Relaxed structures from a DFT study of interstitial Ta at the Lomer edge dislocation in Si (Fd-3m)

They can include metastable forms and reference structures, such as a clean host or a free molecule. Learned potentials proposed many of the starting structures, and made any amorphous part.

The defect in the dipole's cell (Si560Ta, charge +1), relaxed in r2SCAN:
561
Lattice="19.118 -19.3038 -1.9265 19.1181 19.3038 1.9234 0 0 15.3992" pbc="T T T"
Si 19.248 -17.205 0.029
Si 17.426 -15.815 0.01
Si 21.254 -15.836 0.009
Si 15.892 -11.677 0.001
Si 19.641 -11.717 0.012
Si 23.475 -11.725 0.003
Si 12.127 -11.557 0.001
Si 25.45 -10.369 0.001
Si 10.194 -10.294 -0.001
Si 14.048 -10.292 0
Si 17.782 -10.316 0.001
Si 21.561 -10.331 0.004
Si 8.273 -6.474 0
Si 12.112 -6.473 0
Si 15.82 -6.311 0
Si 19.517 -6.195 0
Si 23.374 -6.171 0.001
Si 27.3 -6.072 0.01
Si 31.239 -6.052 0.007
Si 10.192 -5.239 0
Si 6.49 -5.024 0
Si 13.894 -5.023 0
Si 17.568 -4.814 -0.001
Si 21.378 -4.806 0
Si 25.258 -4.746 0.003
Si 33.277 -4.731 -0.007
Si 29.248 -4.624 0.027
Si 9.012 -1.246 0
Si 11.391 -1.246 0
Si 5.436 -0.763 0.002
Si 14.974 -0.763 -0.001
Si 1.585 -0.704 0.003
Si 18.841 -0.707 -0.001
Si 22.707 -0.667 0
Si 36.089 -0.576 0.033
Si 26.64 -0.546 0.006
Si 18.862 -18.584 1.925
Si 17.591 -14.468 1.936
Si 21.413 -14.478 1.934
Si 19.545 -13.094 1.928
Si 23.409 -13.126 1.928
Si 15.823 -12.994 1.923
Si 10.193 -9.015 1.925
Si 14.046 -9.01 1.926
Si 17.776 -8.982 1.926
Si 21.548 -8.947 1.928
Si 25.436 -8.943 1.929
Si 29.3 -8.937 1.928
Si 8.262 -7.749 1.925
Si 12.122 -7.748 1.925
Si 15.888 -7.621 1.925
Si 19.62 -7.56 1.925
Si 23.463 -7.567 1.928
Si 27.356 -7.503 1.936
Si 10.195 -3.993 1.924
Si 6.586 -3.723 1.925
Si 13.804 -3.722 1.924
Si 17.382 -3.458 1.923
Si 21.203 -3.435 1.924
Si 25.143 -3.345 1.925
Si 33.457 -3.341 1.913
Si 29.266 -3.148 1.938
Si 8.507 -2.477 1.924
Si 11.884 -2.479 1.925
Si 4.993 -2.096 1.925
Si 15.398 -2.096 1.924
Si 19.19 -2.05 1.924
Si 23.042 -2.02 1.924
Si 31.514 -1.968 1.925
Si 35.575 -1.991 1.905
Si 27.037 -1.901 1.927
Si 7.952 1.897 1.926
Si 12.452 1.896 1.925
Si 3.958 2.029 1.929
Si 16.449 2.024 1.924
Si 20.304 2.057 1.924
Si 24.098 2.1 1.925
Si 31.013 2.429 1.91
Si 27.619 2.473 1.92
Si 10.201 3.112 1.925
Si 6.06 3.348 1.926
Si 14.345 3.345 1.924
Si 18.289 3.441 1.924
Si 22.113 3.464 1.924
Si 25.699 3.721 1.922
Si 32.906 3.723 1.914
Si 29.33 3.963 1.91
Si 8.258 7.482 1.926
Si 12.13 7.484 1.925
Si 16.035 7.574 1.924
Si 19.877 7.567 1.923
Si 23.612 7.624 1.922
Si 27.386 7.736 1.92
Si 10.191 8.924 1.926
Si 14.054 8.937 1.924
Si 17.952 8.962 1.923
Si 21.722 8.987 1.923
Si 25.461 9.003 1.922
Si 23.681 12.991 1.924
Si 19.973 13.111 1.925
Si 16.074 13.155 1.912
Si 18.096 14.489 1.941
Si 21.93 14.49 1.924
Si 34.544 2.146 1.976
Si 19.208 -17.242 3.848
Si 21.227 -15.86 3.847
Si 17.394 -15.842 3.848
Si 15.889 -11.681 3.849
Si 19.632 -11.727 3.849
Si 23.473 -11.726 3.849
Si 12.123 -11.562 3.849
Si 14.045 -10.295 3.849
Si 17.778 -10.319 3.849
Si 21.555 -10.339 3.848
Si 8.273 -6.474 3.849
Si 12.113 -6.472 3.849
Si 15.822 -6.308 3.849
Si 19.522 -6.192 3.848
Si 23.388 -6.163 3.849
Si 31.269 -6.038 3.846
Si 10.193 -5.238 3.849
Si 6.491 -5.024 3.849
Si 13.895 -5.023 3.849
Si 17.572 -4.813 3.848
Si 21.386 -4.805 3.848
Si 25.279 -4.741 3.849
Si 33.337 -4.738 3.843
Si 9.006 -1.245 3.849
Si 11.387 -1.245 3.849
Si 5.418 -0.764 3.85
Si 14.975 -0.763 3.849
Si 18.843 -0.708 3.849
Si 22.713 -0.666 3.849
Si 35.912 -0.66 3.846
Si 31.938 -0.566 3.83
Si 26.653 -0.548 3.85
Si 7.552 0.546 3.849
Si 12.842 0.546 3.849
Si 3.613 0.672 3.85
Si 16.781 0.671 3.849
Si 20.651 0.713 3.848
Si 24.521 0.766 3.849
Si 28.112 1.239 3.846
Si 30.494 1.23 3.849
Si 10.199 4.573 3.85
Si 14.22 4.742 3.849
Si 18.11 4.811 3.848
Si 21.925 4.82 3.849
Si 25.607 5.021 3.847
Si 33.014 5.019 3.847
Si 29.321 5.216 3.838
Si 12.158 6.037 3.85
Si 16.109 6.171 3.849
Si 19.974 6.2 3.848
Si 23.679 6.311 3.848
Si 27.4 6.457 3.843
Si 31.231 6.468 3.846
Si 21.722 10.322 3.848
Si 25.46 10.286 3.848
Si 14.049 10.372 3.849
Si 17.946 10.358 3.844
Si 16.023 11.746 3.841
Si 19.877 11.744 3.85
Si 23.616 11.677 3.848
Si 22.123 15.846 3.848
Si 18.29 15.884 3.846
Si 20.317 17.259 3.848
Si 25.449 -10.372 3.851
Si 27.332 -6.049 3.854
Si 29.291 -4.597 3.857
Si 1.549 -0.705 3.851
Si 34.086 0.748 3.85
Si 6.178 4.744 3.851
Si 8.238 6.036 3.851
Si 12.112 11.809 3.855
Si 18.862 -18.584 5.771
Si 17.59 -14.469 5.76
Si 21.411 -14.479 5.762
Si 19.544 -13.095 5.767
Si 23.408 -13.129 5.767
Si 15.823 -12.994 5.774
Si 10.193 -9.015 5.773
Si 14.047 -9.009 5.772
Si 17.778 -8.981 5.772
Si 21.551 -8.945 5.769
Si 25.442 -8.938 5.772
Si 29.31 -8.928 5.772
Si 8.262 -7.749 5.774
Si 12.123 -7.748 5.773
Si 15.889 -7.621 5.773
Si 19.622 -7.56 5.772
Si 23.468 -7.565 5.77
Si 27.365 -7.497 5.772
Si 10.194 -3.993 5.774
Si 6.585 -3.723 5.774
Si 13.804 -3.721 5.774
Si 17.384 -3.458 5.773
Si 21.207 -3.435 5.773
Si 25.152 -3.343 5.772
Si 33.46 -3.346 5.772
Si 29.297 -3.123 5.772
Si 8.506 -2.478 5.774
Si 11.883 -2.478 5.774
Si 4.99 -2.098 5.774
Si 15.398 -2.096 5.773
Si 19.192 -2.051 5.773
Si 23.048 -2.02 5.773
Si 35.567 -2.02 5.772
Si 27.048 -1.899 5.772
Si 31.557 -1.911 5.772
Si 7.945 1.896 5.774
Si 12.451 1.896 5.774
Si 3.947 2.025 5.774
Si 16.449 2.024 5.773
Si 20.304 2.057 5.773
Si 24.099 2.1 5.773
Si 34.52 2.097 5.772
Si 27.62 2.474 5.772
Si 31.001 2.463 5.772
Si 10.199 3.111 5.774
Si 6.052 3.344 5.773
Si 14.344 3.344 5.774
Si 18.288 3.441 5.773
Si 22.113 3.464 5.774
Si 25.698 3.72 5.772
Si 32.919 3.715 5.772
Si 29.315 3.981 5.772
Si 8.258 7.481 5.776
Si 12.131 7.484 5.774
Si 16.036 7.574 5.773
Si 19.875 7.57 5.772
Si 23.612 7.624 5.773
Si 27.388 7.73 5.773
Si 10.192 8.921 5.778
Si 14.056 8.937 5.774
Si 17.951 8.965 5.771
Si 21.722 8.987 5.774
Si 25.464 8.999 5.773
Si 29.311 9.007 5.772
Si 23.683 12.991 5.772
Si 16.108 13.139 5.773
Si 19.974 13.117 5.771
Si 18.106 14.505 5.771
Si 21.931 14.488 5.773
Si 19.247 -17.206 7.668
Si 17.426 -15.815 7.686
Si 21.253 -15.837 7.687
Si 15.892 -11.678 7.696
Si 19.641 -11.718 7.684
Si 23.473 -11.728 7.691
Si 12.127 -11.558 7.697
Si 25.449 -10.374 7.691
Si 10.193 -10.295 7.699
Si 14.048 -10.292 7.697
Si 17.782 -10.317 7.696
Si 21.561 -10.333 7.69
Si 8.273 -6.474 7.699
Si 12.113 -6.473 7.698
Si 15.822 -6.31 7.697
Si 19.523 -6.193 7.696
Si 23.387 -6.166 7.695
Si 27.332 -6.05 7.691
Si 31.268 -6.038 7.699
Si 10.193 -5.239 7.698
Si 6.491 -5.024 7.698
Si 13.895 -5.023 7.698
Si 17.572 -4.814 7.697
Si 21.386 -4.806 7.696
Si 25.277 -4.743 7.694
Si 33.337 -4.738 7.701
Si 29.291 -4.597 7.686
Si 9.006 -1.245 7.698
Si 11.387 -1.245 7.699
Si 5.418 -0.764 7.699
Si 14.975 -0.763 7.698
Si 1.549 -0.705 7.698
Si 18.843 -0.708 7.698
Si 22.713 -0.666 7.697
Si 35.912 -0.66 7.697
Si 31.937 -0.566 7.714
Si 26.653 -0.548 7.695
Si 7.552 0.546 7.699
Si 12.842 0.546 7.698
Si 3.613 0.672 7.699
Si 16.781 0.671 7.698
Si 20.651 0.713 7.697
Si 34.086 0.748 7.693
Si 24.521 0.766 7.697
Si 28.112 1.239 7.698
Si 30.494 1.23 7.696
Si 10.199 4.572 7.698
Si 6.177 4.742 7.697
Si 14.22 4.742 7.699
Si 18.11 4.811 7.698
Si 21.924 4.822 7.698
Si 25.607 5.021 7.698
Si 33.014 5.019 7.697
Si 29.321 5.216 7.706
Si 8.236 6.033 7.698
Si 12.159 6.036 7.698
Si 16.11 6.172 7.699
Si 19.972 6.203 7.698
Si 23.679 6.311 7.698
Si 27.4 6.457 7.702
Si 31.23 6.467 7.698
Si 21.721 10.325 7.698
Si 25.46 10.287 7.697
Si 14.056 10.371 7.699
Si 17.954 10.352 7.699
Si 16.035 11.737 7.699
Si 19.876 11.75 7.698
Si 23.616 11.678 7.697
Si 12.13 11.821 7.698
Si 22.121 15.845 7.698
Si 18.292 15.872 7.698
Si 20.312 17.253 7.698
Si 18.968 -18.506 9.609
Si 21.423 -14.47 9.614
Si 17.623 -14.433 9.593
Si 19.568 -13.069 9.61
Si 23.417 -13.122 9.618
Si 15.831 -12.988 9.623
Si 10.193 -9.014 9.623
Si 14.047 -9.009 9.623
Si 17.779 -8.982 9.621
Si 21.547 -8.951 9.618
Si 25.434 -8.945 9.615
Si 29.299 -8.938 9.616
Si 8.262 -7.748 9.623
Si 12.123 -7.747 9.623
Si 15.89 -7.622 9.622
Si 19.621 -7.56 9.621
Si 23.462 -7.57 9.618
Si 27.355 -7.505 9.608
Si 10.195 -3.993 9.623
Si 6.587 -3.723 9.623
Si 13.805 -3.723 9.623
Si 17.382 -3.459 9.622
Si 21.203 -3.436 9.621
Si 25.142 -3.346 9.619
Si 33.457 -3.341 9.631
Si 29.265 -3.148 9.607
Si 8.507 -2.477 9.623
Si 11.884 -2.479 9.623
Si 4.993 -2.096 9.624
Si 15.398 -2.096 9.623
Si 19.19 -2.051 9.622
Si 23.042 -2.02 9.621
Si 31.514 -1.968 9.62
Si 35.575 -1.991 9.638
Si 27.036 -1.902 9.617
Si 7.952 1.897 9.622
Si 12.452 1.896 9.623
Si 3.958 2.028 9.62
Si 16.449 2.024 9.623
Si 20.304 2.057 9.622
Si 24.098 2.101 9.621
Si 34.543 2.145 9.567
Si 31.012 2.429 9.635
Si 27.619 2.473 9.624
Si 10.202 3.112 9.623
Si 6.059 3.346 9.622
Si 14.345 3.345 9.623
Si 18.289 3.441 9.623
Si 22.112 3.465 9.622
Si 25.699 3.721 9.623
Si 32.906 3.723 9.63
Si 29.33 3.963 9.634
Si 8.259 7.48 9.62
Si 12.132 7.483 9.623
Si 16.037 7.574 9.624
Si 19.876 7.569 9.625
Si 23.612 7.624 9.622
Si 27.386 7.736 9.625
Si 10.192 8.921 9.619
Si 14.056 8.937 9.623
Si 17.951 8.965 9.627
Si 21.722 8.988 9.622
Si 25.461 9.003 9.624
Si 23.683 12.992 9.622
Si 16.107 13.139 9.625
Si 19.974 13.116 9.626
Si 18.106 14.505 9.626
Si 21.93 14.488 9.623
Si 19.298 -17.192 11.548
Si 21.288 -15.825 11.547
Si 17.547 -15.725 11.547
Si 15.896 -11.676 11.548
Si 19.639 -11.721 11.547
Si 23.474 -11.727 11.546
Si 12.126 -11.556 11.548
Si 25.45 -10.37 11.545
Si 10.193 -10.293 11.549
Si 14.049 -10.292 11.548
Si 17.784 -10.314 11.548
Si 21.559 -10.334 11.546
Si 8.273 -6.474 11.549
Si 12.112 -6.473 11.548
Si 15.82 -6.311 11.548
Si 19.517 -6.196 11.546
Si 23.374 -6.173 11.543
Si 27.299 -6.073 11.533
Si 31.239 -6.053 11.538
Si 10.192 -5.239 11.548
Si 6.491 -5.024 11.548
Si 13.894 -5.024 11.548
Si 17.569 -4.814 11.547
Si 21.378 -4.807 11.546
Si 25.258 -4.747 11.541
Si 29.248 -4.626 11.517
Si 9.012 -1.247 11.547
Si 11.391 -1.247 11.549
Si 5.436 -0.764 11.547
Si 14.974 -0.764 11.547
Si 1.584 -0.704 11.546
Si 18.841 -0.708 11.547
Si 22.707 -0.667 11.545
Si 36.088 -0.577 11.51
Si 26.64 -0.546 11.538
Si 7.564 0.548 11.548
Si 12.843 0.546 11.548
Si 3.638 0.678 11.549
Si 16.781 0.671 11.547
Si 20.649 0.714 11.547
Si 24.515 0.766 11.544
Si 10.201 4.573 11.548
Si 6.184 4.745 11.546
Si 14.221 4.742 11.549
Si 18.112 4.811 11.548
Si 21.927 4.819 11.548
Si 25.609 5.023 11.547
Si 8.242 6.037 11.547
Si 12.16 6.037 11.548
Si 16.11 6.171 11.549
Si 19.975 6.2 11.549
Si 23.68 6.312 11.548
Si 31.234 6.474 11.546
Si 21.722 10.322 11.548
Si 25.459 10.289 11.548
Si 14.049 10.371 11.549
Si 19.876 11.744 11.547
Si 23.614 11.679 11.547
Si 12.112 11.809 11.543
Si 22.123 15.846 11.548
Si 20.317 17.259 11.547
Si 33.277 -4.731 11.552
Si 31.736 -0.756 11.626
Si 34.316 0.938 11.571
Si 28.108 1.238 11.55
Si 30.492 1.186 11.559
Si 33.019 5.027 11.551
Si 29.326 5.221 11.552
Si 27.402 6.458 11.55
Si 17.946 10.358 11.554
Si 16.023 11.746 11.556
Si 18.29 15.884 11.55
Si 18.968 -18.505 13.488
Si 21.424 -14.47 13.481
Si 17.623 -14.433 13.502
Si 19.568 -13.069 13.485
Si 23.418 -13.121 13.476
Si 15.831 -12.987 13.473
Si 10.193 -9.013 13.474
Si 14.047 -9.009 13.474
Si 17.779 -8.982 13.474
Si 21.547 -8.95 13.474
Si 25.436 -8.942 13.473
Si 29.301 -8.934 13.472
Si 8.261 -7.748 13.474
Si 12.123 -7.747 13.473
Si 15.889 -7.621 13.474
Si 19.621 -7.559 13.473
Si 23.462 -7.567 13.472
Si 27.357 -7.499 13.472
Si 10.199 -3.994 13.474
Si 6.595 -3.725 13.474
Si 13.805 -3.724 13.473
Si 17.376 -3.46 13.473
Si 21.185 -3.441 13.472
Si 25.088 -3.362 13.472
Si 33.191 -3.345 13.473
Si 29.042 -3.244 13.471
Si 8.514 -2.477 13.473
Si 11.886 -2.479 13.474
Si 5.01 -2.092 13.474
Si 15.395 -2.096 13.473
Si 19.181 -2.051 13.473
Si 31.195 -2.137 13.473
Si 23.015 -2.021 13.472
Si 26.948 -1.9 13.472
Si 35.887 -1.864 13.472
Ta 33.706 -0.678 13.473
Si 7.961 1.897 13.473
Si 12.454 1.896 13.473
Si 3.981 2.03 13.474
Si 16.451 2.024 13.473
Si 20.308 2.057 13.473
Si 24.108 2.099 13.473
Si 34.707 2.275 13.471
Si 31.038 2.418 13.472
Si 27.635 2.481 13.472
Si 10.206 3.112 13.473
Si 6.073 3.35 13.473
Si 14.347 3.345 13.473
Si 18.291 3.441 13.473
Si 22.119 3.463 13.473
Si 25.708 3.722 13.472
Si 32.934 3.717 13.472
Si 29.357 3.964 13.472
Si 8.258 7.481 13.473
Si 12.13 7.483 13.473
Si 16.035 7.574 13.474
Si 19.876 7.567 13.473
Si 23.612 7.624 13.473
Si 27.385 7.738 13.472
Si 10.191 8.923 13.472
Si 14.054 8.937 13.473
Si 17.951 8.962 13.474
Si 21.722 8.987 13.473
Si 25.46 9.004 13.472
Si 23.681 12.992 13.472
Si 19.973 13.112 13.471
Si 16.074 13.155 13.485
Si 18.095 14.489 13.455
Si 21.93 14.491 13.473
Si 31.736 -0.756 15.318
Si 7.564 0.549 15.399
Si 12.843 0.546 15.399
Si 3.639 0.679 15.4
Si 16.781 0.671 15.398
Si 20.649 0.714 15.398
Si 24.515 0.766 15.401
Si 34.318 0.94 15.372
Si 28.109 1.239 15.393
Si 30.493 1.186 15.386
Si 10.201 4.573 15.399
Si 6.184 4.745 15.4
Si 14.22 4.742 15.399
Si 18.111 4.811 15.398
Si 21.927 4.819 15.398
Si 25.609 5.022 15.397
Si 33.019 5.027 15.392
Si 29.326 5.221 15.392
Si 8.241 6.037 15.399
Si 12.159 6.037 15.399
Si 16.11 6.171 15.398
Si 19.975 6.199 15.398
Si 23.681 6.311 15.397
Si 27.402 6.458 15.394
Si 31.234 6.474 15.397
Si 21.721 10.324 15.397
Si 25.458 10.29 15.397
Si 14.047 10.372 15.398
Si 17.948 10.354 15.398
Si 16.025 11.739 15.398
Si 19.873 11.745 15.398
Si 23.614 11.679 15.397
Si 12.114 11.816 15.398
Si 18.371 15.81 15.398
Si 22.147 15.846 15.398
Si 20.343 17.258 15.398
